Relaxed point defects in ZrGeO4 (P-421m)

Each is one defect in a periodic cell, named by the atoms that it adds and removes. Nearby atoms may have rearranged, and its site needn't be the most stable one. Unless it was free, the lattice is the bulk crystal's, which may come from another functional.

Ge in place of one O atom (Ge17O63Zr16, charge +4), loosely relaxed in r2SCAN:
96
Lattice="0 9.2583 -6.1824 9.2583 0 -6.1824 -9.2583 0 -6.1824" pbc="T T T"
O -1.011 7.83 -16.12
Ge 2.293 9.201 -16.144
O -1.363 5.528 -14.76
Ge -0.012 6.88 -14.762
O 1.297 8.307 -14.789
O -3.334 8.391 -14.728
O -5.829 7.518 -13.355
O -0.966 3.157 -13.324
O 0.938 6.091 -13.315
Zr 2.471 4.612 -13.22
Zr -2.464 4.67 -13.211
O -3.835 6.2 -13.215
O -0.885 7.7 -13.247
O 3.825 7.723 -13.228
Zr 2.337 9.074 -13.161
Zr -7.163 9.234 -13.153
Zr -2.205 9.202 -13.115
Zr -0.096 2.533 -11.602
Zr 0.092 6.78 -11.604
Zr 4.834 6.848 -11.567
Zr -4.84 7.312 -11.558
O -3.302 3.844 -11.469
O 3.272 5.463 -11.477
O 6.167 8.392 -11.512
O -3.332 8.68 -11.461
O -1.461 0.976 -11.366
O 1.423 3.903 -11.413
O -1.361 5.278 -11.395
O -7.792 8.282 -11.423
O 1.449 8.315 -11.406
O -5.957 5.571 -11.313
Ge 2.607 4.498 -10.076
Ge -2.582 4.829 -10.061
O -1.064 7.916 -10.073
Ge -2.438 0.007 -10.022
O 1.038 1.346 -10.031
O -3.777 1.371 -10.024
O 3.674 3.049 -10.03
Ge 6.967 4.586 -9.985
Ge -6.963 4.664 -9.964
O -8.349 5.977 -9.99
O -3.676 6.25 -10.031
O 3.739 7.879 -10.024
Ge 2.382 9.232 -10.004
O -5.637 3.223 -9.863
O 5.648 6.035 -9.893
O 0.738 6.06 -9.778
O -5.591 7.902 -9.786
O -0.625 3.222 -9.701
O -3.267 3.726 -8.769
O 3.354 5.523 -8.759
O -1.442 0.811 -8.654
O 1.325 8.401 -8.68
Ge -0.017 1.833 -8.622
Ge -4.671 2.23 -8.58
O -7.899 3.726 -8.562
O 5.945 3.714 -8.612
Ge 0.291 4.542 -8.608
O -1.36 5.488 -8.598
O -5.946 5.559 -8.611
Ge 4.649 7.007 -8.594
Ge -0.127 7.269 -8.633
O -5.974 0.839 -8.515
O 3.217 0.908 -8.535
Ge 4.566 2.297 -8.532
Ge -4.544 6.987 -8.524
O -3.195 8.377 -8.508
O -3.502 1.654 -7.188
O -0.647 3.318 -7.209
O 3.655 3.271 -7.178
O 0.762 5.95 -7.196
O -3.697 5.986 -7.159
O 0.774 1.296 -7.109
O -0.748 7.967 -7.084
Zr 6.967 0.233 -6.97
O -8.418 1.545 -7.041
O 5.439 1.556 -7.041
O -5.428 3.083 -7.047
Zr -2.51 4.297 -6.973
Zr 2.624 5.043 -6.921
Zr -4.463 1.999 -5.401
Zr 0.188 2.344 -5.362
Zr 4.419 2.431 -5.38
Zr -0.172 6.915 -5.35
O -5.929 0.553 -5.318
O 3.068 0.892 -5.303
O -1.461 0.975 -5.279
O 1.614 3.836 -5.343
O -1.563 5.432 -5.341
O -3.251 3.7 -5.189
Ge -2.29 0.081 -3.782
O -0.895 3.281 -3.821
O 1.002 1.434 -3.745
O -3.67 1.38 -3.634
O -1.304 0.968 -2.445
Ge 0.01 2.381 -2.397

Ge in place of one O atom (Ge17O63Zr16, charge +6), loosely relaxed in r2SCAN:
96
Lattice="0 9.2583 -6.1824 9.2583 0 -6.1824 -9.2583 0 -6.1824" pbc="T T T"
O -0.943 7.921 -16.129
O -3.298 8.275 -14.928
O -1.3 5.561 -14.784
Ge 0.032 6.963 -14.783
O 1.388 8.332 -14.812
Zr 2.338 4.696 -13.36
O 0.909 6.17 -13.314
O 3.694 7.71 -13.265
O -0.894 7.832 -13.349
O -5.352 7.891 -13.28
O -3.507 6.257 -13.241
Zr -2.581 8.947 -13.152
Zr 6.781 9.225 -13.227
O -0.67 3.089 -13.135
Zr -2.088 4.581 -13.146
Zr 0.147 1.73 -11.616
O -6.167 5.402 -11.592
Zr -4.719 6.84 -11.627
Zr 4.57 6.969 -11.551
Zr -0.051 7.172 -11.64
O -7.926 8.766 -11.554
O -1.482 0.742 -11.463
O -0.832 5.232 -11.488
O 6.012 8.372 -11.464
O -3.209 3.928 -11.444
O 2.98 5.333 -11.444
O 1.534 8.349 -11.441
O -3.176 8.268 -11.331
Ge -7.008 4.636 -10.065
Ge -2.436 0.018 -10.01
Ge 2.383 0.009 -9.963
O -3.706 1.458 -10.036
O -0.748 3.016 -10.031
O 3.93 3.227 -9.962
O 5.471 5.859 -9.972
O -8.268 6.072 -10.039
O -5.635 7.855 -10.019
O -5.495 3.389 -9.917
Ge 6.985 4.637 -9.944
Ge -0.115 4.702 -9.877
O -3.861 6.025 -9.91
O 3.666 7.782 -9.937
O -0.938 7.998 -9.902
O 1.021 1.373 -9.794
Ge -3.004 4.501 -9.793
Ge 2.997 4.702 -9.804
O 0.818 6.259 -9.841
O 1.455 3.988 -9.12
O -1.55 5.274 -8.933
O -6.007 0.996 -8.792
O -7.895 3.714 -8.666
O -6.023 5.586 -8.656
O 3.355 0.9 -8.561
Ge -4.704 2.275 -8.567
Ge -4.702 7.016 -8.564
O -3.355 8.336 -8.62
O -1.589 0.877 -8.529
Ge -0.178 1.969 -8.506
Ge 4.706 2.301 -8.514
O 6.083 3.711 -8.492
Ge 4.711 6.93 -8.546
Ge 0.163 7.377 -8.497
O 1.541 8.483 -8.501
O -3.327 3.53 -8.342
O 3.371 5.627 -8.346
O -0.562 3.358 -7.264
O -8.221 1.466 -7.219
O 3.595 3.142 -7.206
O -3.722 6.086 -7.153
O 0.718 6.083 -7.187
O -4.055 1.184 -7.142
O 0.76 1.356 -7.05
O -0.957 7.783 -7.114
Zr 2.322 0.032 -7.037
Zr -6.55 0.287 -6.976
O 5.521 1.567 -7.013
O -5.633 3.032 -7.02
Zr 2.007 4.497 -6.994
Zr -2.136 4.832 -6.911
O -1.67 0.887 -5.379
Zr -4.371 2.255 -5.415
Zr -0.174 2.29 -5.356
Zr 4.471 2.403 -5.417
O 3.165 0.871 -5.295
O -2.973 3.734 -5.343
O 1.407 3.684 -5.25
Zr 0.024 7.122 -5.348
O -1.405 5.56 -5.192
O -6.016 0.979 -5.128
Ge -2.333 0.022 -3.794
Ge 2.298 0.029 -3.845
O 0.855 1.339 -3.848
O -3.623 1.394 -3.697
O -0.961 3.233 -3.706
Ge 0.016 2.292 -2.376
O -1.373 0.929 -2.343

Ge in place of one O atom (Ge17O63Zr16, charge -2), loosely relaxed in r2SCAN:
96
Lattice="0 9.2583 -6.1824 9.2583 0 -6.1824 -9.2583 0 -6.1824" pbc="T T T"
O -0.998 7.813 -16.178
Ge -2.4 9.188 -16.187
Ge 2.47 9.232 -16.126
O 1.406 8.284 -14.897
Ge -0.015 6.927 -14.804
O -1.382 5.532 -14.717
O -3.162 8.261 -14.73
O -3.974 5.785 -13.443
Zr 2.399 4.666 -13.292
O 0.902 6.161 -13.344
O 3.643 7.744 -13.291
O -5.307 7.767 -13.262
O -0.651 7.986 -13.332
O -0.919 2.873 -13.212
Zr -2.279 4.433 -13.163
Zr -7.008 8.842 -13.145
Zr 2.011 9.068 -13.147
O -2.03 6.085 -11.891
Zr 0.253 1.538 -11.582
Zr -4.177 6.784 -11.646
Zr 4.517 6.957 -11.579
O 3.178 5.373 -11.529
Zr -0.143 6.756 -11.523
O 6.115 8.278 -11.532
O -3.232 8.576 -11.515
O -1.612 0.869 -11.404
O -3.184 3.798 -11.375
O -5.871 5.43 -11.378
O 1.417 8.289 -11.373
O -8.071 8.743 -11.338
Ge 0.534 4.138 -11.247
O -0.554 3.055 -10.149
O -3.792 1.288 -9.998
Ge 6.895 4.593 -9.957
Ge -6.988 4.695 -10.047
O 5.584 5.978 -10.021
O -8.332 6.067 -10.049
O -5.519 7.864 -10.043
O -1.131 7.946 -9.957
O 3.725 3.132 -9.941
O -5.709 3.187 -9.925
Ge 2.434 4.467 -9.925
O 3.754 7.892 -9.949
O 1.218 1.432 -9.77
Ge -2.474 4.57 -9.821
O -3.736 6.059 -9.817
O 0.554 6.147 -9.682
O -1.361 0.959 -8.757
O 3.227 5.618 -8.755
O -6.047 5.58 -8.672
O 1.378 8.433 -8.744
O -6.025 0.83 -8.591
O 6.005 3.642 -8.631
O -7.943 3.745 -8.622
Ge 4.714 6.945 -8.612
Ge -4.696 7.022 -8.578
Ge -4.75 2.191 -8.541
Ge 4.57 2.269 -8.506
Ge 0.156 2.356 -8.535
O -3.476 3.566 -8.523
Ge -0.112 7.319 -8.527
O -3.31 8.34 -8.503
O 3.299 0.85 -8.435
O 1.379 3.737 -8.215
O -0.998 6.094 -7.443
O -8.205 1.373 -7.252
O -3.778 1.365 -7.154
O -0.986 3.109 -7.221
O 3.795 3.249 -7.09
O -3.878 6.035 -7.13
Zr 6.9 0.125 -7.025
Zr -2.07 0.179 -7.04
O 0.709 1.385 -7.014
O 5.528 1.587 -7.04
O -5.597 3.061 -7.033
Zr -2.374 4.665 -7.018
Zr 2.509 4.915 -6.98
O -0.527 8.391 -7.014
O 1.454 6.716 -6.795
Zr -0.153 6.898 -5.517
O 3.139 0.812 -5.363
Zr -4.566 2.143 -5.437
Zr -0.105 2.581 -5.386
O 1.423 3.941 -5.358
O -6.087 0.786 -5.32
O -1.515 1.015 -5.259
Zr 4.506 2.371 -5.336
O -3.174 3.707 -5.3
O -1.391 5.283 -5.187
Ge 2.289 0.101 -3.859
O 0.933 1.472 -3.892
Ge -2.366 0.076 -3.836
O -3.752 1.346 -3.698
O -0.946 3.246 -3.675
O -1.401 0.95 -2.494
Ge 0.049 2.276 -2.368

Ge in place of one O atom (Ge17O63Zr16, charge +3, atomic moments summing to 0.8 μB), loosely relaxed in r2SCAN:
96
Lattice="0 9.2583 -6.1824 9.2583 0 -6.1824 -9.2583 0 -6.1824" pbc="T T T"
Ge 2.334 9.071 -16.272
O -0.986 7.848 -16.115
O 1.297 8.319 -14.917
Ge -0.017 6.848 -14.781
O -1.406 5.572 -14.736
O -3.198 8.378 -14.684
O -0.936 3.186 -13.301
O 0.959 6.079 -13.348
O -5.707 7.567 -13.348
O 3.731 7.898 -13.313
Zr 2.381 4.436 -13.213
O -3.837 6.125 -13.237
O -0.73 7.751 -13.243
Zr -2.441 4.661 -13.118
Zr 2.006 9.034 -13.136
Zr -0.159 2.431 -11.589
Zr 0.102 6.665 -11.579
Zr 4.526 7.106 -11.565
Zr -4.672 7.331 -11.571
O 1.286 3.994 -11.465
O 3.185 5.54 -11.535
O -7.748 8.266 -11.524
O 6.09 8.413 -11.458
O -3.049 8.486 -11.478
O -1.412 0.844 -11.417
O -3.285 3.792 -11.428
O -1.483 5.439 -11.421
O 1.509 8.21 -11.353
O -5.951 5.631 -11.307
O 1.325 1.393 -10.439
Ge 2.355 4.878 -10.09
Ge -2.415 0.008 -9.991
O -3.759 1.388 -10.032
O 3.665 2.998 -9.991
Ge -6.917 4.691 -9.968
Ge -2.469 4.721 -9.967
Ge 6.92 4.696 -9.985
O -8.326 5.97 -9.999
O -3.714 6.12 -9.978
O 5.602 6.095 -9.993
O -0.893 7.865 -10.011
Ge 2.284 9.255 -9.968
O -5.589 3.255 -9.851
O -0.998 3.314 -9.901
O 3.715 7.941 -9.898
Ge -2.202 9.217 -9.927
O 0.909 5.983 -9.817
O -5.553 7.887 -9.805
Ge 2.031 2.513 -9.126
O -1.381 0.933 -8.728
O 3.368 5.556 -8.744
O -5.981 0.907 -8.595
Ge -4.582 2.262 -8.559
O -7.892 3.696 -8.634
O -3.297 3.718 -8.58
O 5.976 3.778 -8.617
O -1.452 5.607 -8.572
Ge 4.753 7.033 -8.576
O -3.203 8.313 -8.562
O 1.333 8.349 -8.576
O 2.955 1.026 -8.537
Ge 4.797 2.391 -8.514
O -5.976 5.539 -8.538
Ge -4.615 6.929 -8.527
Ge -0.066 6.978 -8.54
Ge -0.356 2.388 -8.442
O -3.561 1.435 -7.193
O 3.623 3.241 -7.249
O -8.361 1.581 -7.076
O 0.838 6.003 -7.126
O -3.812 6.147 -7.052
O -0.868 7.828 -7.089
Zr -6.986 0.067 -7.016
Zr 6.901 0.057 -6.977
O 5.476 1.568 -7.022
O -5.449 2.978 -6.988
O -0.901 3.266 -6.994
Zr -2.426 4.698 -6.957
Zr -1.907 0.105 -6.908
O 0.38 1.114 -6.883
Zr 2.618 5.124 -6.903
O -5.698 0.396 -5.352
Zr -4.288 2.015 -5.404
Zr 4.357 2.401 -5.375
O 1.695 3.797 -5.361
Zr -0.11 6.994 -5.365
O 3.029 0.843 -5.329
Zr 0.1 2.474 -5.289
O -1.453 5.451 -5.265
O -3.233 3.762 -5.205
O -1.605 1.097 -5.134
O 0.929 1.379 -3.762
O -0.929 3.311 -3.731
O -3.692 1.302 -3.581
O -1.324 0.942 -2.365
Ge -0.018 2.336 -2.368

Ge in place of one O atom (Ge17O63Zr16, charge +1, atomic moments summing to 0.7 μB), loosely relaxed in r2SCAN:
96
Lattice="0 9.2583 -6.1824 9.2583 0 -6.1824 -9.2583 0 -6.1824" pbc="T T T"
Ge 2.36 9.204 -16.251
O -0.995 7.817 -16.186
Ge -2.382 9.223 -16.183
O 1.197 8.448 -15.008
Ge -0.043 6.898 -14.804
O -1.37 5.54 -14.698
O -3.177 8.347 -14.704
O 1.193 6.434 -13.419
O -5.593 7.793 -13.367
O -1.077 3.08 -13.322
O -0.837 7.653 -13.252
O 3.749 7.852 -13.276
Zr 2.444 4.534 -13.206
O -3.955 6.075 -13.221
Zr 1.952 8.872 -13.153
Zr -2.554 4.613 -13.112
O 0.882 4.36 -11.858
Zr -0.119 2.534 -11.616
Zr 0.114 6.519 -11.646
Zr -4.731 7.364 -11.557
O -1.61 5.507 -11.459
O 3.173 5.484 -11.472
Zr 4.594 7.034 -11.54
O -7.721 8.371 -11.527
O -3.032 8.398 -11.473
O 6.084 8.42 -11.477
O -1.388 0.879 -11.396
O -3.321 3.773 -11.406
O -6.038 5.655 -11.327
O 1.468 8.136 -11.318
O 1.454 1.595 -10.546
O -3.741 1.361 -10.004
O -1.068 3.367 -9.954
Ge -6.933 4.65 -9.971
Ge -2.509 4.726 -9.976
Ge 6.981 4.689 -9.98
Ge 2.301 4.891 -9.99
O -8.316 5.978 -9.97
O -3.759 6.114 -9.973
O 5.628 6.075 -9.961
O -0.879 7.866 -10.012
Ge 2.244 9.215 -9.986
O 3.813 2.87 -9.921
O -5.598 3.238 -9.875
O 3.725 7.946 -9.937
Ge -2.224 9.155 -9.916
O 0.876 6.03 -9.806
O -5.582 7.906 -9.767
Ge 2.03 2.653 -9.051
O -5.996 0.938 -8.673
O -1.412 0.913 -8.723
O 6.028 3.722 -8.659
O 3.35 5.657 -8.694
O -7.91 3.73 -8.588
O -5.96 5.518 -8.589
O -1.457 5.626 -8.595
Ge 4.728 7.059 -8.563
O 2.896 1.013 -8.487
Ge -4.58 2.277 -8.532
Ge 4.837 2.314 -8.498
Ge -0.355 2.38 -8.534
O -3.316 3.718 -8.546
Ge -4.595 6.944 -8.51
Ge -0.021 7.042 -8.546
O -3.171 8.25 -8.486
O 1.372 8.384 -8.518
O -3.605 1.39 -7.187
O -8.398 1.591 -7.091
O 3.855 3.268 -7.142
O 0.877 5.986 -7.138
O -0.84 7.803 -7.066
Zr -6.872 0.234 -6.991
O 5.504 1.482 -7.009
O -0.941 3.177 -7.023
Zr -2.315 4.739 -6.972
O -3.86 6.046 -7.044
Zr -1.896 0.086 -6.897
Zr 7.029 0.093 -6.95
O -5.516 2.922 -6.948
Zr 2.659 4.981 -6.903
O 0.278 0.901 -6.726
O 2.951 0.814 -5.37
Zr 0.058 6.956 -5.396
O -5.631 0.409 -5.304
Zr -4.167 2.027 -5.333
Zr 4.393 2.271 -5.336
Zr 0.096 2.376 -5.337
O 1.636 3.766 -5.348
O -1.41 5.479 -5.263
O -3.191 3.796 -5.222
O -1.777 1.164 -5.141
O 0.906 1.373 -3.751
O -0.902 3.304 -3.758
O -3.666 1.165 -3.536
O -1.308 0.904 -2.405
Ge -0.034 2.355 -2.377

Ge in place of one O atom (Ge17O63Zr16, charge +5, atomic moments summing to 0.6 μB), loosely relaxed in r2SCAN:
96
Lattice="0 9.2583 -6.1824 9.2583 0 -6.1824 -9.2583 0 -6.1824" pbc="T T T"
Ge 2.403 9.206 -16.158
O -0.947 7.928 -16.122
O -3.319 8.295 -14.962
O -1.329 5.569 -14.833
Ge 0.022 6.962 -14.775
O 1.402 8.304 -14.797
O -0.93 7.852 -13.393
Zr 2.297 4.723 -13.298
O -3.484 6.282 -13.293
O 3.687 7.716 -13.275
Zr -2.095 4.601 -13.199
O 0.778 6.117 -13.235
O -5.286 7.891 -13.227
Zr -2.659 8.919 -13.155
Zr 6.83 9.234 -13.217
O -0.705 3.119 -13.137
Zr 0.176 1.837 -11.593
O -6.172 5.372 -11.562
Zr -4.62 6.681 -11.605
Zr 4.575 6.998 -11.555
Zr -0.185 7.283 -11.608
O -1.437 0.767 -11.464
O -3.343 3.996 -11.521
O 6.031 8.389 -11.466
O -7.912 8.736 -11.517
O 3.064 5.338 -11.429
O -1.236 5.375 -11.355
O 1.456 8.4 -11.442
O -3.134 8.195 -11.317
O -3.7 1.478 -10.056
Ge 0.071 4.635 -10.109
O -5.594 7.808 -10.056
Ge -2.423 0.047 -10.025
O -0.931 3.061 -9.998
O 3.927 3.22 -9.952
Ge -7.03 4.616 -10.034
Ge 6.978 4.637 -9.987
O 5.472 5.862 -10.003
O -8.289 6.052 -10.027
O -5.581 3.333 -9.918
Ge -2.668 4.533 -9.93
O -3.767 5.982 -9.857
O 0.863 6.284 -9.942
O 3.638 7.798 -9.933
O 0.968 1.415 -9.766
Ge 3.003 4.707 -9.783
O -0.955 7.985 -9.83
O 1.501 3.995 -9.027
O -1.299 5.278 -8.878
O -5.978 0.986 -8.753
O 3.336 0.884 -8.61
Ge -4.668 2.34 -8.591
O -7.913 3.724 -8.619
O -6.054 5.587 -8.631
Ge 4.696 6.945 -8.559
Ge -4.69 6.982 -8.565
O -3.356 8.336 -8.597
O -1.62 0.871 -8.515
Ge -0.22 1.974 -8.478
Ge 4.716 2.27 -8.525
O -3.268 3.607 -8.467
O 6.061 3.697 -8.518
Ge 0.165 7.275 -8.503
O 1.508 8.469 -8.495
O 3.4 5.626 -8.328
O -8.209 1.49 -7.188
O 3.586 3.109 -7.213
O -0.542 3.336 -7.22
O 0.825 6.118 -7.157
O -3.997 1.251 -7.143
O -3.735 6.088 -7.122
O -0.973 7.706 -7.116
Zr 2.334 0.065 -7.024
Zr -6.561 0.219 -6.976
O 0.732 1.319 -7.037
O 5.485 1.512 -7.024
O -5.576 3.12 -7.047
Zr 1.982 4.466 -6.973
Zr -2.134 4.85 -6.991
O -1.582 0.756 -5.357
Zr -4.429 2.316 -5.441
Zr 4.456 2.436 -5.415
O -2.911 3.675 -5.376
O 3.173 0.852 -5.284
Zr -0.224 2.288 -5.347
Zr 0.012 7.122 -5.341
O 1.38 3.663 -5.229
O -1.411 5.55 -5.234
O -6.045 0.986 -5.145
Ge -2.353 0.003 -3.775
Ge 2.282 0.049 -3.833
O 0.867 1.365 -3.818
O -3.629 1.376 -3.745
O -0.961 3.232 -3.691
Ge 0.029 2.296 -2.363
O -1.367 0.944 -2.328

Ge in place of one O atom (Ge17O63Zr16, charge -1, atomic moments summing to 0.7 μB), loosely relaxed in r2SCAN:
96
Lattice="0 9.2583 -6.1824 9.2583 0 -6.1824 -9.2583 0 -6.1824" pbc="T T T"
O -0.998 7.805 -16.204
Ge -2.392 9.179 -16.18
Ge 2.465 9.232 -16.135
O 1.394 8.3 -14.903
Ge -0.03 6.938 -14.827
O -1.4 5.54 -14.723
O -3.161 8.264 -14.723
O -4.051 5.766 -13.435
O -0.68 8.012 -13.367
Zr 2.343 4.679 -13.283
O 0.862 6.169 -13.347
O 3.645 7.715 -13.28
O -5.304 7.797 -13.273
O -0.843 2.961 -13.178
Zr -2.301 4.443 -13.167
Zr 2.051 9.072 -13.155
Zr -7.018 8.84 -13.142
O -2.073 6.117 -11.924
Zr -4.19 6.823 -11.658
Zr 0.229 1.57 -11.572
Zr -0.228 6.881 -11.605
Zr 4.54 6.918 -11.576
O 3.177 5.335 -11.52
O 6.1 8.287 -11.514
O -3.222 8.6 -11.51
O -1.593 0.859 -11.415
O -3.19 3.8 -11.372
O -5.866 5.441 -11.356
O 1.392 8.311 -11.391
O -8.098 8.768 -11.35
Ge 0.44 4.344 -10.998
O -0.541 3.076 -10.102
O -3.78 1.29 -9.98
Ge 6.9 4.592 -9.963
Ge -6.981 4.688 -10.044
O 5.578 5.969 -10.009
O -8.323 6.065 -10.041
O -5.537 7.854 -10.043
O 3.746 7.887 -9.968
O 3.748 3.102 -9.937
O -5.712 3.183 -9.938
Ge 2.512 4.422 -9.913
O -1.12 7.945 -9.943
O 1.24 1.46 -9.787
Ge -2.547 4.585 -9.807
O -3.76 6.063 -9.829
O 0.544 6.108 -9.802
O -1.338 0.955 -8.774
O 3.21 5.634 -8.774
O 1.376 8.379 -8.759
O -6.052 0.823 -8.591
O 6.012 3.637 -8.628
O -7.943 3.739 -8.627
O -6.044 5.563 -8.64
Ge -4.707 7.017 -8.578
Ge 4.711 6.961 -8.612
Ge -4.798 2.202 -8.536
Ge 4.602 2.241 -8.492
Ge 0.192 2.348 -8.508
O -3.52 3.578 -8.507
Ge -0.09 7.26 -8.549
O -3.32 8.34 -8.539
O 3.319 0.838 -8.441
O 1.411 3.743 -8.23
O -0.913 6.004 -7.484
O -8.226 1.373 -7.231
O -3.794 1.378 -7.172
O -0.985 3.068 -7.211
Zr -2.083 0.227 -7.05
O 3.814 3.224 -7.09
O -3.821 6.064 -7.138
Zr 6.883 0.04 -7.026
O 0.751 1.387 -7.011
O 5.564 1.567 -7.03
O -5.652 3.054 -7.015
Zr -2.357 4.642 -7.022
Zr 2.573 4.91 -6.968
O -0.55 8.327 -7.041
O 1.485 6.714 -6.805
Zr -0.117 6.864 -5.532
O 3.146 0.804 -5.355
Zr -4.562 2.133 -5.447
Zr -0.068 2.565 -5.376
O 1.432 3.953 -5.367
O -6.072 0.77 -5.318
O -1.486 1.005 -5.255
Zr 4.532 2.331 -5.33
O -3.178 3.708 -5.304
O -1.404 5.296 -5.197
Ge 2.285 0.084 -3.866
O 0.932 1.46 -3.871
Ge -2.35 0.091 -3.83
O -3.729 1.357 -3.7
O -0.944 3.248 -3.68
O -1.401 0.964 -2.457
Ge 0.034 2.28 -2.359
